Relaxed surfaces of AgPdLiMg2SP2O12 (C2/c)

Miller indices refer to the conventional cell with roughly a = 11.8 Å, b = 12.6 Å, c = 6.4 Å, beta = 114.4°. A slab's termination, or an adsorbate's site, needn't be the most stable one. Unless it was free, the lattice is the bulk crystal's, which may come from another functional.

A (010) slab (4 Ag, 4 Li, 8 Mg, 48 O, 8 P, 4 Pd and 4 S atoms), relaxed in r2SCAN+rVV10:
80
Lattice="6.4 0 0 -1.6124 10.8338 0 0 0 27.7833" pbc="T T F"
O 2.003 5.278 7.105
O -0.416 5.556 7.105
Li 3.994 5.417 7.807
S 0.794 5.417 7.871
O 2.29 1.989 8.62
O 4.846 1.957 8.558
O -0.702 8.845 8.62
O 3.141 8.877 8.558
Mg 0.362 2.304 8.909
O 0.604 4.281 8.894
O 0.984 6.553 8.894
Mg 1.226 8.53 8.909
O 3.642 4.061 9.204
O 4.345 6.773 9.204
P 3.589 2.481 9.267
P 4.399 8.352 9.267
Ag 4.8 0 10.55
Pd 0.794 5.417 10.603
O 3.597 1.992 10.748
Pd 3.994 5.417 10.663
O 4.39 8.842 10.748
O 0.152 1.958 10.8
O 1.435 8.876 10.8
Ag 1.6 0 10.938
O 0.695 4.085 12.111
O 0.892 6.749 12.111
P 0.356 2.567 12.203
P 1.232 8.267 12.203
O 3.594 4.337 12.377
O 4.394 6.496 12.377
Mg 3.46 2.307 12.725
Mg 4.528 8.527 12.725
O 1.524 1.789 12.828
O 0.063 9.045 12.828
O 5.486 2.419 13.056
O 2.502 8.415 13.056
S 3.994 5.417 13.36
O 3.657 0.384 13.607
O 4.33 10.45 13.607
Li 0.794 5.417 13.679
Li 1.6 0 14.104
O 5.136 5.033 14.176
O 2.851 5.801 14.176
S 4.8 0 14.423
O 3.308 2.998 14.727
O 4.679 7.836 14.727
O 0.87 3.628 14.956
O 0.718 7.206 14.956
Mg 5.334 3.11 15.058
Mg 2.654 7.724 15.058
O 5.2 1.08 15.407
O 2.788 9.754 15.407
P 2.038 2.85 15.58
P -0.451 7.984 15.58
O 1.698 1.332 15.672
O -0.111 9.502 15.672
Ag 0.794 5.417 16.845
O 5.197 3.425 17.036
O 2.241 3.459 16.983
O -0.654 7.375 16.983
O 2.791 7.408 17.036
Pd 4.8 0 17.12
Pd 1.6 0 17.18
Ag 3.994 5.417 17.233
P 5.205 2.935 18.516
P 2.782 7.898 18.516
O 5.151 1.356 18.579
O 2.836 9.478 18.579
O 1.79 1.136 18.889
Mg 2.032 3.113 18.874
Mg -0.444 7.721 18.874
O -0.202 9.698 18.889
O 0.104 3.428 19.163
O 3.947 3.46 19.226
O 1.483 7.406 19.163
O 4.04 7.374 19.226
S 1.6 0 19.912
Li 4.8 0 19.976
O 0.39 0.139 20.679
O 1.197 10.695 20.679

A (110) slab (4 Ag, 4 Li, 8 Mg, 48 O, 8 P, 4 Pd and 4 S atoms), relaxed in r2SCAN+rVV10:
80
Lattice="6.4 0 0 2.3938 8.3196 0 0 0 30.8391" pbc="T T F"
O 3.257 4.029 7.337
O 5.802 4.204 7.414
Ag 6.047 6.805 7.606
Mg 1.367 4.199 7.811
P 4.477 4.3 8.219
O 6.067 1.035 8.632
O 7.891 5.809 8.822
O 4.433 5.707 8.853
O 1.975 0.616 9.233
O 1.171 2.889 9.253
S 0.777 1.435 9.449
O 4.482 3.219 9.374
Li 4.209 1.174 9.591
O 6.478 7.466 9.971
P 7.67 6.501 10.163
Mg 4.511 7.102 10.292
O 2.509 7.287 10.603
O 6.808 1.522 10.928
Pd 7.206 3.493 11.232
Pd 4.062 3.559 11.316
O 7.368 5.479 11.297
O 3.915 1.572 11.441
O 4.4 5.572 11.626
O 4.616 8.205 12.129
Mg 0.179 0.033 12.372
P 3.505 0.594 12.589
O 7.036 7.899 12.787
S 3.991 5.6 13.08
O 7.057 3.722 13.217
O 3.564 4.153 13.224
Li 7.201 5.794 13.302
O 2.859 6.477 13.34
O 3.286 1.333 13.921
O 6.482 1.316 13.895
O 5.14 5.94 13.907
P 6.703 2.758 14.391
Mg 3.387 3.057 14.959
O 5.431 3.315 15.055
Ag 7.196 8.191 15.332
O 1.45 2.739 15.413
O 7.344 5.58 15.426
Ag 1.598 0.129 15.507
O 3.363 5.005 15.785
Mg 5.407 5.263 15.88
P 2.091 5.561 16.448
O 3.654 2.38 16.932
O 2.311 7.003 16.944
O 5.507 6.986 16.918
O 5.935 1.842 17.499
Li 1.593 2.525 17.537
O 5.23 4.167 17.616
O 1.737 4.597 17.622
S 4.803 2.72 17.759
O 1.758 0.42 18.052
P 5.289 7.725 18.25
Mg 8.615 8.287 18.467
O 4.178 0.115 18.71
O 4.394 2.748 19.213
O 4.878 6.747 19.398
O 1.426 2.84 19.542
Pd 4.732 4.761 19.523
Pd 1.588 4.826 19.607
O 1.985 6.798 19.911
O 6.285 1.033 20.236
Mg 4.283 1.218 20.547
P 1.124 1.819 20.676
O 2.315 0.853 20.868
Li 4.585 7.146 21.248
S 8.016 6.885 21.39
O 4.312 5.101 21.465
O 7.623 5.431 21.586
O 6.819 7.704 21.606
O 0.903 2.511 22.017
O 4.361 2.612 21.986
O 2.727 7.284 22.207
P 4.317 4.019 22.62
Mg 7.427 4.12 23.028
Ag 2.747 1.515 23.234
O 2.992 4.116 23.425
O 5.537 4.29 23.502

A (001) slab (4 Ag, 4 Li, 8 Mg, 48 O, 8 P, 4 Pd and 4 S atoms), relaxed in r2SCAN+rVV10:
80
Lattice="8.6571 0 0 -0.5544 8.6393 0 0 0 27.3395" pbc="T T F"
O 4.424 1.754 7.475
O 1.843 7.664 7.906
O 2.503 5.4 8.624
O 2.267 2.496 8.733
P 3.761 2.045 8.758
S 2.508 6.906 8.916
O 4.037 7.08 8.911
Ag 0.81 0.546 9.036
O -0.18 5.618 8.983
Mg 1.118 4.078 9.149
Pd 4.437 5.094 9.263
O 4.573 3.159 9.583
O 3.87 0.833 9.756
Li 6.514 3.162 9.817
O 6.931 7.524 9.825
O 6.278 5.058 10.049
P 7.468 6.068 10.017
Mg 5.072 8.389 10.037
O 8.454 2.894 10.096
O 1.972 7.133 10.276
O 6.237 1.474 11.087
Mg 2.96 0.212 11.44
P 0.55 2.706 11.436
O 1.616 3.879 11.412
O 8.094 5.95 11.443
O 1.223 1.335 11.481
O 4.308 7.851 11.795
Li 1.384 6.024 12.124
O 4.038 1.768 12.224
Pd 3.538 3.798 12.154
S 5.527 1.951 12.278
O 5.587 3.462 12.339
Ag 7.754 8.132 12.339
O 8.239 2.928 12.604
O 3.327 5.726 12.578
Mg 7.161 4.737 12.851
P 4.412 6.802 12.917
O 5.826 6.204 12.976
O 1.653 7.944 13.058
O 6.073 1.335 13.48
O 0.26 5.418 13.859
O 4.125 7.447 14.281
O 0.507 0.548 14.363
P 1.367 8.59 14.422
Mg 7.829 2.015 14.488
O 6.751 3.825 14.735
O 3.006 1.026 14.761
O 0.746 3.291 15.001
Ag 6.682 7.259 15.001
S 0.806 4.801 15.062
O 2.295 4.985 15.116
Li 4.95 0.728 15.216
Pd 2.795 2.955 15.186
O 1.471 7.54 15.544
O 6.896 0.802 15.897
O 4.717 2.874 15.927
P 5.784 4.047 15.904
O 5.11 5.417 15.859
Mg 3.373 6.54 15.899
O 0.096 5.279 16.253
O 3.807 8.259 17.063
O 6.536 3.859 17.243
P 7.523 0.684 17.323
O 0.056 1.695 17.291
Mg 0.706 7.003 17.302
Li -0.181 3.591 17.523
O 7.505 7.868 17.514
O 2.463 5.92 17.584
O 1.76 3.594 17.756
Pd 1.896 1.658 18.077
Mg 5.215 2.675 18.19
Ag 5.523 6.207 18.304
O 6.513 1.135 18.356
O 1.742 8.312 18.429
S 3.271 8.485 18.424
O 4.066 4.256 18.606
P 2.572 4.707 18.582
O 3.83 1.353 18.716
O 3.935 7.728 19.433
O 1.909 4.999 19.864
